Relaxed structures: Fddd TiSi2(010) on Imm2 Cu2SnTe3(101)

7 cells of TiSi2(010) on 3 of Cu2SnTe3(101), with [20-1] along [31-3]; the film is strained by +2.0% and −0.6% in the plane and +0.2% along its normal. The learned potential PET-MAD placed the film on the substrate, for up to three pairs of terminations. DFT then relaxed up to 6 Å on each side of the interface, with the rest of the substrate held and the rest of the film rigid, and the same atoms of each slab alone.

The interface (24 Cu, 84 Si, 12 Sn, 36 Te and 42 Ti atoms), relaxed in r2SCAN+rVV10:
198
Lattice="-11.1628 -6.4596 0 11.1628 -6.4596 0 0 0 38.4" pbc="T T F"
Te -3.668 -10.632 7.125
Te 3.774 -10.632 7.125
Te 0.053 -8.758 7.124
Te -3.937 -6.461 7.132
Te 3.505 -6.461 7.132
Te 10.947 -6.461 7.132
Te 0.053 -4.172 7.125
Te -3.668 -2.298 7.124
Te 3.774 -2.298 7.124
Sn -8.721 -6.463 7.897
Sn -1.279 -6.463 7.897
Sn 6.163 -6.463 7.897
Cu -1.267 -10.763 8.04
Cu -4.988 -8.623 8.035
Cu 2.454 -8.623 8.035
Cu -4.988 -4.303 8.04
Cu 2.454 -4.303 8.04
Cu -1.267 -2.164 8.035
Te -1.173 -10.597 10.61
Te -4.895 -8.784 10.605
Te 2.547 -8.784 10.605
Te -4.894 -4.138 10.61
Te 2.548 -4.138 10.61
Te -1.174 -2.324 10.605
Te -8.874 -6.458 10.797
Te -1.433 -6.458 10.797
Te 6.009 -6.458 10.797
Sn -6.13 -6.46 11.481
Sn 1.312 -6.46 11.481
Sn 8.754 -6.46 11.481
Cu 1.179 -10.719 11.576
Cu -2.542 -8.66 11.576
Cu 4.9 -8.66 11.576
Cu -2.542 -4.259 11.576
Cu 4.9 -4.259 11.576
Cu 1.179 -2.2 11.576
Te 1.366 -10.593 14.122
Te -2.355 -8.786 14.122
Te 5.087 -8.786 14.122
Te -2.355 -4.134 14.122
Te 5.087 -4.134 14.122
Te 1.366 -2.326 14.122
Te 1.136 -6.414 14.314
Te 8.694 -6.503 14.389
Te -6.187 -6.427 14.426
Cu -7.408 -8.597 14.931
Cu 0.019 -8.638 14.947
Cu 3.737 -10.724 15.029
Cu 7.455 -4.349 14.982
Cu -0.001 -4.23 15.03
Cu -3.72 -2.204 15.051
Sn 3.88 -6.498 15.342
Sn -10.823 -6.474 15.453
Sn -3.429 -6.436 15.493
Te -3.487 -9.32 17.122
Sn 6.056 -5.408 17.342
Te 3.902 -3.075 17.371
Te 0.301 -8.209 17.472
Te 2.898 -10.675 17.593
Te 6.683 -8.537 17.635
Te -0.493 -3.852 17.595
Te 9.428 -5.715 18.033
Sn -1.793 -6.49 18.3
Sn 1.254 -0.996 18.504
Cu -5.987 -3.867 18.714
Te -5.64 -6.385 18.775
Te 2.953 -6.189 18.908
Cu -0.72 -9.922 18.967
Cu -5.182 -8.967 18.978
Cu 1.91 -3.743 18.959
Cu -2.455 -2.769 19.031
Si 1.277 -10.524 19.947
Cu 3.306 -9.417 19.912
Si -2.818 -9.177 19.911
Si -1.245 -0.947 19.943
Si -7.702 -8.41 19.985
Si 0.295 -5.538 20.045
Si -3.936 -4.418 19.987
Si 6.456 -5.871 20.058
Ti -8.15 -5.939 20.4
Ti 6.199 -8.607 20.504
Ti 4.455 -4.199 20.541
Ti -0.232 -3.128 20.536
Ti 1.289 -7.784 20.558
Ti -3.5 -6.84 20.609
Ti -1.958 -11.462 20.688
Si -5.106 -8.725 21.349
Si -1.811 -5.014 21.349
Si -6.487 -4.127 21.34
Si -0.394 -9.566 21.415
Si 1.327 -1.265 21.41
Si 2.91 -5.958 21.549
Si 7.783 -6.951 21.591
Si 2.121 -3.62 21.67
Si -2.612 -2.745 21.679
Si 3.768 -8.194 21.842
Si -1.062 -7.288 21.821
Si 0.534 -11.916 21.861
Si -5.835 -6.413 21.862
Si 6.86 -4.453 21.924
Ti 2.145 -10.053 22.536
Ti -2.679 -9.144 22.639
Ti -7.451 -8.231 22.611
Ti 5.32 -6.381 22.607
Ti -4.237 -4.551 22.618
Ti -1.037 -0.829 22.596
Ti 0.553 -5.462 22.661
Si 6.133 -8.695 23.322
Si 1.329 -7.784 23.323
Si -8.237 -5.898 23.28
Si 4.491 -4.081 23.325
Si -0.262 -3.147 23.335
Si -1.861 -11.451 23.396
Si -3.461 -6.848 23.359
Si -1.849 -4.995 23.937
Si -6.635 -4.076 23.916
Si 1.356 -1.302 23.949
Si -0.243 -9.614 23.974
Si -5.073 -8.692 23.964
Si 7.709 -6.84 24.037
Si 2.92 -5.924 24.037
Ti 0.538 -11.919 24.648
Ti 3.736 -8.24 24.63
Ti -1.054 -7.307 24.633
Ti -5.847 -6.377 24.648
Ti 2.126 -3.607 24.645
Ti 6.906 -4.536 24.66
Ti -2.65 -2.695 24.652
Si 2.132 -10.077 25.384
Si -2.652 -9.154 25.384
Si -7.436 -8.231 25.384
Si 5.321 -6.386 25.384
Si 0.537 -5.463 25.384
Si -4.247 -4.54 25.384
Si -1.058 -0.849 25.384
Si -1.855 -11.461 26.021
Si 6.118 -8.693 26.021
Si 1.334 -7.77 26.021
Si -3.45 -6.847 26.021
Si -8.234 -5.924 26.021
Si 4.523 -4.079 26.021
Si -0.261 -3.156 26.021
Ti -0.258 -9.616 26.729
Ti -5.042 -8.693 26.729
Ti 7.715 -6.847 26.729
Ti 2.931 -5.924 26.729
Ti -1.853 -5.002 26.729
Ti -6.637 -4.079 26.729
Ti 1.337 -1.31 26.729
Si 0.536 -11.926 27.418
Si 3.726 -8.235 27.418
Si -1.058 -7.312 27.418
Si -5.843 -6.389 27.418
Si 6.915 -4.543 27.418
Si 2.131 -3.62 27.418
Si -2.653 -2.698 27.418
Si 2.12 -10.082 28.007
Si -2.664 -9.159 28.007
Si -7.448 -8.236 28.007
Si 5.309 -6.391 28.007
Si 0.525 -5.468 28.007
Si -4.259 -4.545 28.007
Si -1.07 -0.854 28.007
Ti -1.845 -11.454 28.759
Ti 6.128 -8.685 28.759
Ti 1.344 -7.763 28.759
Ti -3.44 -6.84 28.759
Ti -8.224 -5.917 28.759
Ti 4.534 -4.071 28.759
Ti -0.251 -3.148 28.759
Si -0.253 -9.62 29.571
Si -5.037 -8.697 29.571
Si 7.721 -6.851 29.571
Si 2.937 -5.928 29.571
Si -1.847 -5.006 29.571
Si -6.632 -4.083 29.571
Si 1.342 -1.314 29.571
Si 0.475 -11.879 29.93
Si 3.664 -8.188 29.93
Si -1.12 -7.265 29.93
Si -5.904 -6.342 29.93
Si 6.854 -4.496 29.93
Si 2.07 -3.574 29.93
Si -2.715 -2.651 29.93
Ti 2.142 -10.118 30.748
Ti -2.642 -9.195 30.748
Ti -7.426 -8.272 30.748
Ti 5.331 -6.427 30.748
Ti 0.547 -5.504 30.748
Ti -4.237 -4.581 30.748
Ti -1.048 -0.89 30.748
Si 5.39 -9.021 31.346
Si 0.605 -8.098 31.346
Si -4.179 -7.175 31.346
Si -8.963 -6.252 31.346
Si 8.579 -5.33 31.346
Si 3.795 -4.407 31.346
Si -0.989 -3.484 31.346

The strained slab of Fddd TiSi2(010) alone (84 Si and 42 Ti atoms), relaxed in r2SCAN+rVV10:
126
Lattice="-11.1628 -6.4596 0 11.1628 -6.4596 0 0 0 25.6" pbc="T T F"
Si 2.667 -9.76 7.128
Si -2.124 -8.839 7.129
Si -6.962 -7.937 7.129
Si 5.793 -6.1 7.129
Si 1.081 -5.15 7.127
Si -3.675 -4.217 7.127
Si -0.611 -0.568 7.13
Ti -1.867 -11.364 7.733
Ti 6.107 -8.604 7.733
Ti 1.323 -7.675 7.735
Ti -3.459 -6.751 7.736
Ti -8.243 -5.827 7.732
Ti 4.51 -3.985 7.732
Ti -0.274 -3.065 7.733
Si -0.194 -9.61 8.437
Si -4.984 -8.683 8.421
Si 7.778 -6.834 8.412
Si 3 -5.916 8.436
Si -6.578 -4.071 8.448
Si 1.398 -1.297 8.404
Si -1.788 -4.996 8.456
Si 0.497 -11.914 8.862
Si 3.685 -8.21 8.877
Si -1.098 -7.292 8.878
Si -5.883 -6.374 8.867
Si 6.874 -4.526 8.867
Si 2.091 -3.592 8.879
Si -2.694 -2.666 8.883
Ti 2.107 -10.072 9.732
Ti -2.678 -9.149 9.732
Ti -7.46 -8.227 9.738
Ti 5.297 -6.381 9.739
Ti 0.513 -5.457 9.731
Ti -4.272 -4.535 9.728
Ti -1.081 -0.844 9.74
Si -1.842 -11.441 10.454
Si 6.133 -8.673 10.457
Si 1.348 -7.749 10.456
Si -3.436 -6.828 10.456
Si -8.22 -5.905 10.454
Si 4.537 -4.059 10.456
Si -0.246 -3.136 10.457
Si -0.258 -9.595 11.04
Si -5.041 -8.673 11.036
Si 7.717 -6.826 11.035
Si 2.932 -5.903 11.041
Si -1.853 -4.981 11.046
Si -6.636 -4.059 11.042
Si 1.338 -1.29 11.033
Ti 0.527 -11.91 11.723
Ti 3.716 -8.218 11.726
Ti -1.068 -7.296 11.726
Ti -5.852 -6.374 11.724
Ti 6.906 -4.528 11.724
Ti 2.122 -3.604 11.726
Ti -2.662 -2.681 11.728
Si 2.127 -10.072 12.487
Si -2.657 -9.149 12.487
Si -7.441 -8.226 12.487
Si 5.317 -6.381 12.487
Si 0.533 -5.458 12.487
Si -4.251 -4.535 12.487
Si -1.062 -0.844 12.487
Si -1.86 -11.456 13.123
Si 6.114 -8.688 13.123
Si 1.33 -7.765 13.123
Si -3.455 -6.842 13.123
Si -8.239 -5.919 13.123
Si 4.519 -4.074 13.123
Si -0.265 -3.151 13.123
Ti -0.262 -9.611 13.832
Ti -5.046 -8.688 13.832
Ti 7.711 -6.842 13.832
Ti 2.927 -5.919 13.832
Ti -1.857 -4.997 13.832
Ti -6.641 -4.074 13.832
Ti 1.332 -1.306 13.832
Si 0.532 -11.921 14.521
Si 3.721 -8.23 14.521
Si -1.063 -7.307 14.521
Si -5.847 -6.384 14.521
Si 6.91 -4.538 14.521
Si 2.126 -3.616 14.521
Si -2.658 -2.693 14.521
Si 2.115 -10.077 15.109
Si -2.669 -9.154 15.109
Si -7.453 -8.232 15.109
Si 5.305 -6.386 15.109
Si 0.521 -5.463 15.109
Si -4.263 -4.54 15.109
Si -1.074 -0.849 15.109
Ti -1.85 -11.449 15.862
Ti 6.124 -8.68 15.862
Ti 1.34 -7.758 15.862
Ti -3.444 -6.835 15.862
Ti -8.228 -5.912 15.862
Ti 4.529 -4.066 15.862
Ti -0.255 -3.144 15.862
Si -0.257 -9.615 16.673
Si -5.041 -8.692 16.673
Si 7.716 -6.846 16.673
Si 2.932 -5.923 16.673
Si -1.852 -5.001 16.673
Si -6.636 -4.078 16.673
Si 1.337 -1.31 16.673
Si 0.47 -11.874 17.033
Si 3.66 -8.183 17.033
Si -1.124 -7.26 17.033
Si -5.908 -6.337 17.033
Si 6.849 -4.492 17.033
Si 2.065 -3.569 17.033
Si -2.719 -2.646 17.033
Ti 2.137 -10.113 17.85
Ti -2.647 -9.19 17.85
Ti -7.431 -8.268 17.85
Ti 5.327 -6.422 17.85
Ti 0.543 -5.499 17.85
Ti -4.242 -4.576 17.85
Ti -1.052 -0.885 17.85
Si 5.385 -9.016 18.449
Si 0.601 -8.093 18.449
Si -4.183 -7.17 18.449
Si -8.967 -6.247 18.449
Si 8.574 -5.325 18.449
Si 3.79 -4.402 18.449
Si -0.994 -3.479 18.449
